Relaxed structures: amorphous In62Zn21W17 oxide

A learned potential made each cell by melting and quenching, and DFT then relaxed it at 0 K.

A cell of the glass, with its volume free (In24O62W6Zn8), relaxed in r2SCAN+rVV10:
100
Lattice="10.9956 0 0 0 10.9956 0 0 0 10.9956" pbc="T T T"
W 10.14 4.58 0.066
O 0.807 5.281 0.113
W 8.394 10.545 0.245
O 2.225 9.158 0.318
O 2.546 2.948 0.358
Zn 3.571 4.497 0.393
O 4.094 0.655 0.609
In 1.526 7.167 0.678
In 5.874 1.849 0.849
Zn 0.727 2.37 0.841
O 8.44 4.489 1.006
O 10.273 7.368 0.964
Zn 0.762 10.335 0.976
O 5.275 3.903 1.145
O 9.042 0.944 1.248
O 3.361 6.188 1.214
In 4.23 9.552 1.257
In 6.702 5.506 1.42
O 8.303 9.281 1.551
O 10.619 3.664 1.763
Zn 2.666 1.153 1.945
O 0.738 0.931 2.234
O 5 7.805 2.318
In 8.832 2.833 2.466
O 7.911 6.974 2.565
O 10.954 9.251 2.618
O 5.702 10.387 2.635
O 6.767 2.296 2.684
W 9.59 7.827 2.666
O 2.049 7.395 2.8
O 2.869 10.189 2.837
W 3.747 6.504 3.108
Zn 5.085 3.522 3.228
O 3.73 2.048 3.286
O 5.657 5.576 3.268
In 6.723 8.733 3.306
In 10.278 0.035 3.533
O 3.283 4.819 3.618
O 10.452 6.623 3.644
In 4.299 0.143 4.035
O 8.86 8.967 4.024
O 8.544 4.166 4.098
O 9.041 1.473 4.157
Zn 2.506 3.095 4.342
In 1.835 8.905 4.265
O 3.661 7.381 4.711
In 7.154 1.866 4.832
O 0.744 3.54 4.843
In 10.245 4.984 4.944
In 6.897 5.212 4.927
O 0.47 10.437 5.148
O 5.85 3.463 5.154
O 6.238 7.992 5.237
O 5.744 0.512 5.379
O 3.241 10.052 5.626
O 0.988 7.843 5.925
O 2.929 1.994 6.116
O 8.38 6 6.07
In 4.593 8.627 6.449
In 1.712 0.327 6.642
In 10.459 9.113 6.552
O 8.511 9.87 6.646
In 7.745 7.908 6.655
In 1.254 3.464 6.881
O 0.024 5.223 6.946
In 4.68 1.004 7.142
O 2.684 4.866 7.321
O 6.909 1.639 7.42
In 1.616 6.637 7.525
O 0.44 1.761 7.553
O 5.519 10.102 7.695
O 9.531 7.607 7.812
O 6.164 4.51 7.934
Zn 9.349 5.576 7.876
O 6.077 7.359 7.956
O 3.401 7.836 8.006
O 8.738 3.682 8.052
Zn 4.235 4.264 8.125
O 0.557 10.062 8.073
In 7.413 10.561 8.276
O 3.046 0.084 8.389
W 7.134 3.109 8.498
O 4.569 2.437 8.732
In 10.663 0.764 9.167
In 2.282 9.264 9.184
O 0.986 7.52 9.449
O 8.664 0.735 9.455
W 5.195 7.118 9.525
O 4.106 5.672 9.643
O 8.012 9.152 9.813
In 3.09 1.518 9.93
O 9.388 5.816 9.877
In 9.837 7.997 9.855
O 10.37 3.125 10.098
O 6.981 2.858 10.246
O 4.601 8.608 10.323
O 1.182 0.836 10.543
O 6.466 6.608 10.656
O 10.244 9.968 10.728
O 6.674 0.085 10.985

A cell of the glass, with its volume free (In24O65W7Zn8), relaxed in r2SCAN+rVV10:
104
Lattice="11.1238 0 0 0 11.1238 0 0 0 11.1238" pbc="T T T"
O 2.818 0.921 0.036
O 8.151 3.435 0.043
O 3.01 4.186 0.053
Zn 10.077 3.816 0.19
O 8.861 8.366 0.184
O 4.912 9.907 0.236
O 6.247 1.536 0.252
O 6.189 7.272 0.258
W 6.484 3.479 0.703
Zn 10.81 8.393 0.699
O 9.054 0.049 1.193
Zn 10.857 0.64 1.191
In 4.52 0.689 1.24
In 4.432 8.268 1.458
O 2.474 9.159 1.458
O 6.266 4.997 1.665
O 1.734 5.656 1.664
O 4.765 2.818 1.814
O 0.831 2.178 1.873
O 10.06 4.727 1.852
In 3.629 4.613 2.171
O 7.31 2.742 2.515
O 10.595 7.934 2.527
In 7.957 0.701 2.669
O 4.152 6.66 2.733
O 5.874 0.32 2.899
O 6.603 8.291 2.919
Zn 1.21 9.3 2.898
O 3.135 0.816 3.094
In 0.213 5.993 3.063
O 0.448 11.038 3.084
W 1.683 1.763 3.44
In 9.038 3.783 3.352
In 8.688 8.151 3.373
In 6.14 6.166 3.457
O 2.388 3.45 3.634
In 5.595 2.378 3.83
O 8.176 6.125 3.768
O 4.167 9.145 3.804
O 1.728 7.728 3.914
O 8.482 10.154 4.005
O 9.252 1.712 4.073
O 4.879 4.421 4.065
In 6.209 9.865 4.332
O 10.6 4.805 4.557
W 3.424 7.707 4.657
In 10.316 11.119 4.835
O 2.847 5.828 4.945
O 0.893 1.505 5.061
O 7.819 3.868 5.123
O 5.15 6.976 5.188
O 9.654 7.709 5.349
O 6.402 0.938 5.436
O 4.186 2.502 5.439
W 3.51 4.252 5.616
In 9.045 5.559 5.708
O 0.235 9.551 5.917
In 8.129 2.093 6.025
O 6.804 9.002 6.161
O 3.133 8.422 6.264
O 1.926 3.761 6.352
O 2.977 0.361 6.499
O 9.238 0.445 6.66
In 4.832 1.004 6.866
W 10.649 8.026 6.877
In 6.167 7.144 6.984
Zn 1.752 1.832 7.055
O 4.398 4.791 7.07
O 7.711 5.857 7.241
O 10.719 6.176 7.178
In 1.797 10.097 7.35
In 7.901 10.131 7.505
O 10.091 3.528 7.897
O 1.101 8.106 7.853
O 9.503 8.761 8.011
O 0.663 0.566 8.117
O 7.765 2.572 8.088
In 0.716 4.576 8.149
O 5.95 10.839 8.222
Zn 2.915 7.448 8.252
O 4.869 2.187 8.539
Zn 8.315 4.41 8.452
O 4.807 7.474 8.453
In 10.018 1.52 8.625
O 2.085 2.95 8.733
O 2.404 5.689 8.971
O 7.148 8.469 9.042
In 3.941 3.956 9.096
O 2.968 9.511 9.058
O 8.454 0.146 9.259
In 6.64 1.432 9.375
In 5.043 9.329 9.361
O 8.286 5.817 9.907
O 5.666 4.072 10.329
O 0.511 4.591 10.372
W 7.636 7.388 10.406
O 10.692 1.976 10.639
O 0.655 7.216 10.715
Zn 9.214 10.32 10.666
In 1.597 2.565 10.75
In 2.117 10.128 10.816
W 1.91 5.969 10.929
O 3.39 6.987 11.027
O 0.062 10.141 11.069

A cell of the glass, with its volume free (In24O65W7Zn8), relaxed in r2SCAN+rVV10:
104
Lattice="11.0604 0 0 0 11.0604 0 0 0 11.0604" pbc="T T T"
O 8.647 4.117 0.171
O 4.055 0.951 0.274
In 3.324 7.402 0.388
O 9.244 1.242 0.527
In 10.54 3.07 0.53
O 1.446 2.342 0.596
Zn 7.922 8.635 0.643
O 4.118 3.478 0.897
O 9.74 9.154 0.942
O 1.327 10.682 0.981
In 11.049 7.617 1.147
O 3.984 9.17 1.214
In 5.47 10.591 1.229
O 0.108 5.421 1.255
O 7.796 6.667 1.408
In 10.446 10.953 1.648
In 7.618 2.479 1.738
O 4.889 6.413 1.732
O 6.375 4.29 1.759
In 2.959 1.917 2.024
In 9.208 5.27 2.095
O 1.883 7.627 2.135
O 6.875 9.256 2.244
O 9.569 3.135 2.438
O 6.571 0.811 2.459
W 4.633 4.666 2.453
O 2.822 4.93 2.482
In 2.424 9.673 2.502
Zn 6.365 7.439 2.648
O 3.638 0.205 3.215
O 10.277 6.904 3.186
In 1.124 5.851 3.253
O 1.403 1.797 3.388
O 4.307 2.929 3.439
O 9.628 0.377 3.526
Zn 7.755 10.536 3.488
O 0.737 9.865 3.825
O 6.936 2.824 3.938
Zn 5.385 1.116 3.986
In 10.586 2.304 4.12
O 8.447 5.036 4.06
O 5.041 5.198 4.246
O 0.273 4.262 4.486
O 6.9 7.585 4.51
In 8.919 7.017 4.748
O 9.145 9.153 4.782
In 2.444 1.041 5.019
W 7.745 3.74 5.223
O 6.612 10.907 5.177
O 1.543 6.234 5.345
W 10.689 10.232 5.256
In 4.371 3.624 5.602
O 0.434 0.884 5.719
O 4.335 1.512 5.73
O 9.139 2.74 5.651
O 2.76 10.133 5.827
In 5.753 6.675 5.921
O 2.294 3.34 6.023
W 1.07 4.716 6.243
O 7.297 5.249 6.241
O 9.325 0.021 6.35
In 7.772 9.654 6.394
O 6.414 2.967 6.511
O 0.24 9.267 6.583
O 4.189 7.805 6.67
O 9.35 6.946 6.79
In 5.951 0.87 6.955
O 10.56 4.351 7.042
O 4.701 5.143 7.112
W 3.274 9.337 7.317
O 7.04 7.956 7.441
O 4.912 10.105 7.687
Zn 10.157 0.991 7.776
O 1.743 5.36 7.858
Zn 6.323 4.367 7.962
O 2.091 8.028 7.962
O 7.318 10.769 8.165
In 3.516 6.359 8.378
W 8.739 7.23 8.477
O 8.89 2.152 8.672
O 2.559 10.386 8.721
O 5.44 1.755 8.757
O 7.781 5.317 8.813
O 9.475 8.851 8.75
In 9.509 4.098 8.904
In 0.545 9.233 8.915
In 6.092 9.027 9.126
O 0.126 0.222 9.237
O 10.026 6.307 9.376
O 3.123 2.528 9.562
O 4.509 7.737 9.636
Zn 0.864 5.95 9.684
In 7.948 0.761 9.918
O 0.288 3.938 9.865
O 5.491 4.274 9.874
O 7.478 7.545 9.981
In 1.969 0.718 10.254
W 4.863 2.532 10.263
O 2.776 5.695 10.342
O 1.074 7.865 10.435
Zn 2.21 3.908 10.701
O 6.834 10.166 10.728
In 7.008 5.467 10.901
O 6.507 1.959 11.043

A cell of the glass, with its volume free (In24O62W6Zn8), relaxed in r2SCAN+rVV10:
100
Lattice="10.9451 0 0 0 10.9451 0 0 0 10.9451" pbc="T T T"
In 9.711 5.784 0.026
O 8.474 7.504 0.098
In 1.529 3.687 0.253
O 0.817 5.707 0.311
Zn 6.564 7.341 0.429
O 6.186 9.334 0.642
O 8.641 4.05 0.669
In 1.231 9.91 0.746
O 6.305 1.204 0.842
W 7.382 10.703 0.788
O 9.026 0.943 0.876
O 4.727 6.887 0.886
O 2.869 0.353 1.125
O 5.757 4.086 1.277
O 3.04 4.595 1.394
O 2.767 8.622 1.516
In 2.339 6.592 1.698
O 0.834 2.398 1.848
In 9.701 2.569 1.931
O 10.762 9 1.915
O 9.457 5.992 2.227
In 8.76 8.12 2.287
O 8.018 10.063 2.352
In 7.369 4.86 2.47
O 6.926 6.92 2.475
W 3.569 0.138 2.753
O 7.994 2.952 3.009
In 4.302 4.094 2.986
O 4.989 10.009 3.104
O 0.942 6.401 3.267
O 3.953 1.776 3.394
O 3.804 6.318 3.45
In 5.252 7.822 3.498
O 10.586 3.912 3.593
Zn 1.303 2.776 3.673
O 2.288 10.409 3.771
W 10.254 5.633 3.941
In 0.434 8.802 3.87
O 5.964 4.35 4.237
O 9.616 7.633 4.208
O 2.713 3.93 4.469
O 7.023 8.698 4.458
O 8.527 5.323 4.699
O 10.637 10.389 4.918
In 7.654 3.043 5.018
In 2.338 6.05 5.031
O 9.618 1.983 5.127
O 1.798 8.069 5.146
O 1.395 1.534 5.191
In 6.059 10.274 5.39
In 7.856 7.196 5.531
O 6.908 1.186 5.629
O 0.138 5.791 5.612
O 4.68 8.429 5.557
In 3.242 2.16 5.814
Zn 5.124 4.886 5.93
In 2.872 9.565 5.924
W 10.597 0.857 6.044
O 4.182 0.247 6.074
O 4.715 3.196 6.702
O 3.536 5.857 6.711
O 6.41 6.154 6.762
O 8.102 3.449 7.041
O 9.335 0.228 7.244
O 8.845 7.71 7.244
O 1.131 10.339 7.226
O 0.3 2.034 7.441
In 7.53 1.312 7.632
In 10.436 6.42 7.551
In 4.818 7.4 7.575
O 6.23 10.239 7.602
O 1.249 7.625 7.739
O 3.681 9.278 7.906
Zn 7.288 4.964 8.079
O 3.162 1.212 8.222
O 0.653 4.872 8.197
W 4.592 0.003 8.349
In 10.002 3.456 8.408
Zn 2.444 5.427 8.418
Zn 4.542 3.091 8.582
W 0.889 9.151 8.62
O 5.729 1.488 8.796
O 9.056 5.38 8.947
Zn 1.418 1.511 8.956
In 8.045 8.517 9.032
O 10.224 8.677 9.189
O 8.481 2.154 9.331
O 3.715 6.609 9.329
O 6.118 7.785 9.285
O 6.044 4.26 9.431
O 3.111 3.839 9.667
O 0.57 10.862 9.895
Zn 9.806 0.865 10.047
O 2.028 8.807 10
O 4.441 10.413 10.025
O 8.114 10.359 10.036
O 0.19 2.624 10.06
In 4.08 8.409 10.555
In 4.533 5.106 10.717
In 7.05 2.926 10.752

A cell of the glass, with its volume free (In24O65W7Zn8), relaxed in r2SCAN+rVV10:
104
Lattice="11.0296 0 0 0 11.0296 0 0 0 11.0296" pbc="T T T"
O 6.49 6.729 0.025
O 9.059 6.206 0.183
O 9.934 3.419 0.317
O 3.661 6.836 0.286
O 10.149 8.827 0.397
O 10.176 0.527 0.674
In 3.19 2.83 0.673
In 2.873 10.473 0.742
W 0.056 2.096 0.787
In 5.196 5.344 0.87
In 7.901 7.999 0.935
O 7.28 4.254 1.242
O 6.7 0.782 1.307
O 1.314 3.796 1.28
O 1.651 8.802 1.291
O 1.865 1.275 1.487
Zn 9.11 4.851 1.646
O 4.677 3.522 1.903
In 2.714 7.061 2.068
W 10.919 8.553 2.054
In 6.599 2.602 2.368
O 6.427 8.54 2.444
O 10.748 2.257 2.599
O 9.217 7.999 2.715
In 5.803 10.457 2.684
O 0.626 7.033 2.797
O 3.633 10.633 2.761
O 5.182 5.897 2.859
O 0.028 10.054 3.034
In 9.599 0.565 3.079
O 2.761 5.169 3.068
Zn 2.408 1.209 3.314
In 0.92 4.163 3.357
O 9.905 4.818 3.384
O 8.28 2.162 3.624
O 7.968 10.467 3.725
O 5.749 1.136 3.849
O 3.525 7.853 3.801
Zn 5.488 7.545 3.872
W 4.492 4.482 3.951
O 3.548 2.885 4.167
O 6.164 3.87 4.288
Zn 3.023 9.575 4.502
O 1.179 2.343 4.558
Zn 10.236 6.412 4.699
In 8.279 8.754 4.816
In 8.954 3.576 4.962
Zn 2.529 6.554 5.026
Zn 4.238 1.367 5.092
O 0.935 5.418 5.107
O 2.348 0.297 5.164
O 10.093 0.678 5.197
In 7.386 0.89 5.231
O 6.838 7.339 5.242
O 4.152 5.483 5.389
O 10.13 8.21 5.541
O 4.852 9.67 5.47
O 1.848 8.268 5.745
W 0.696 1.162 5.896
O 8.976 5.351 5.94
O 5.512 1.05 6.446
O 10.554 2.882 6.357
O 7.441 10.12 6.462
O 7.912 2.437 6.554
In 7.165 5.983 6.755
O 0.496 10.384 6.79
In 0.492 4.707 6.992
W 0.57 8.538 6.993
W 5.319 10.217 7.122
O 5.652 4.623 7.429
O 0.051 6.74 7.441
O 1.381 1.734 7.48
O 2.504 4.766 7.652
In 6.232 2.487 7.919
O 3.783 10.616 7.899
O 5.846 8.73 8.053
In 9.444 2.511 8.233
O 4.144 2.702 8.274
O 1.67 8.497 8.421
In 8.153 9.995 8.47
O 6.409 0.334 8.599
W 4.078 4.663 8.572
O 7.974 6.326 8.615
O 9.958 8.844 8.55
O 9.544 0.533 8.831
O 10.472 4.334 8.771
O 4.115 6.546 8.779
In 2.739 1.171 8.961
O 7.723 3.05 9.258
In 9.936 6.79 9.284
Zn 2.404 7.224 9.722
In 10.809 10.289 9.92
O 5.405 4.442 10.011
In 5.304 7.966 9.963
O 1.744 10.665 10.02
O 2.958 4.271 10.146
O 1.058 2.251 10.222
In 7.56 4.911 10.165
In 0.85 4.504 10.321
O 0.739 6.528 10.324
O 7.367 9.371 10.376
In 5.952 0.109 10.587
O 4.02 1.193 10.705
O 4.618 9.587 11.023

A cell of the glass, with its volume free (In24O62W6Zn8), relaxed in r2SCAN+rVV10:
100
Lattice="10.8697 0 0 0 10.8697 0 0 0 10.8697" pbc="T T T"
O 6.611 2.945 0.07
O 2.197 5.17 0.174
Zn 9.92 7.326 0.33
O 6.173 7.997 0.338
O 5.229 5.034 0.436
O 0.882 2.816 0.519
In 1.862 9.141 0.512
O 8.872 0.695 0.554
O 0.426 10.674 0.809
W 4.531 1.007 1.007
O 8.328 6.278 1.04
O 3.225 7.703 1.299
O 10.794 5.024 1.505
O 0.615 7.64 1.515
O 9.095 9.051 1.527
O 3.455 10.661 1.689
O 3.938 2.816 1.773
In 5.9 3.645 2.083
In 1.863 5.92 2.137
In 7.277 7.957 2.097
W 9.539 10.792 2.091
O 5.818 1.35 2.276
Zn 0.439 3.006 2.423
O 7.863 3.73 2.62
In 9.083 5.378 2.837
O 5.814 9.312 2.832
O 10.095 1.62 3.006
O 5.956 6.578 3.129
In 4.302 7.977 3.096
Zn 10.639 8.139 3.2
O 8.143 10.865 3.179
O 1.8 4.057 3.34
O 10.722 10.004 3.457
O 8.819 7.363 3.665
In 3.352 2.744 3.845
O 3.147 6.316 3.8
In 6.196 0.093 3.989
O 1.952 1.221 4.009
O 5.231 3.761 4.143
O 10.087 4.114 4.139
In 8.581 2.694 4.357
O 0.741 6.989 4.451
O 3.123 8.677 4.717
O 4.529 1.086 4.845
In 0.147 0.69 4.862
In 5.643 5.632 4.929
Zn 0.813 4.295 5.068
O 7.089 1.603 5.211
O 7.772 4.722 5.29
In 2.993 10.674 5.259
W 2.212 6.99 5.52
In 8.365 8.112 5.552
O 6.761 9.599 5.577
O 9.456 1.355 6.029
O 3.494 3.353 6.063
In 5.522 2.566 6.17
O 4.151 6.692 6.16
O 1.871 5.366 6.307
O 1.224 10.615 6.303
O 6.822 6.924 6.356
O 0.874 2.867 6.485
In 5.281 8.441 6.831
O 9.376 6.328 6.855
In 7.705 0.114 6.999
O 6.001 4.504 7.036
O 1.567 7.939 6.953
O 9.329 9.186 6.988
W 7.941 5.157 7.074
O 3.844 9.931 7.142
W 2.422 3.221 7.543
O 8.772 3.702 7.657
O 6.02 1.372 7.782
In 10.21 2.107 7.873
Zn 4.612 5.596 7.859
O 2.914 1.608 8.002
In 10.439 7.65 8.148
In 1.849 9.984 8.118
O 6.425 9.569 8.266
O 3.469 4.275 8.661
In 4.745 0.09 8.793
O 8.646 0.836 8.768
O 4.923 7.23 8.796
O 0.932 3.631 8.89
O 7.493 5.879 8.851
O 0.513 0.749 8.974
In 7.046 7.959 9.374
O 0.681 8.867 9.479
O 10.811 6.107 9.716
O 9.041 8.383 9.718
O 3.041 10.124 9.857
In 9.924 10.349 9.878
Zn 7.448 1.448 10.203
O 9.442 3.885 10.361
O 3.527 1.842 10.505
W 0.286 4.437 10.511
Zn 1.57 1.219 10.574
In 7.481 4.764 10.647
O 5.744 0.284 10.674
Zn 3.618 3.845 10.772
In 4.483 6.878 10.791
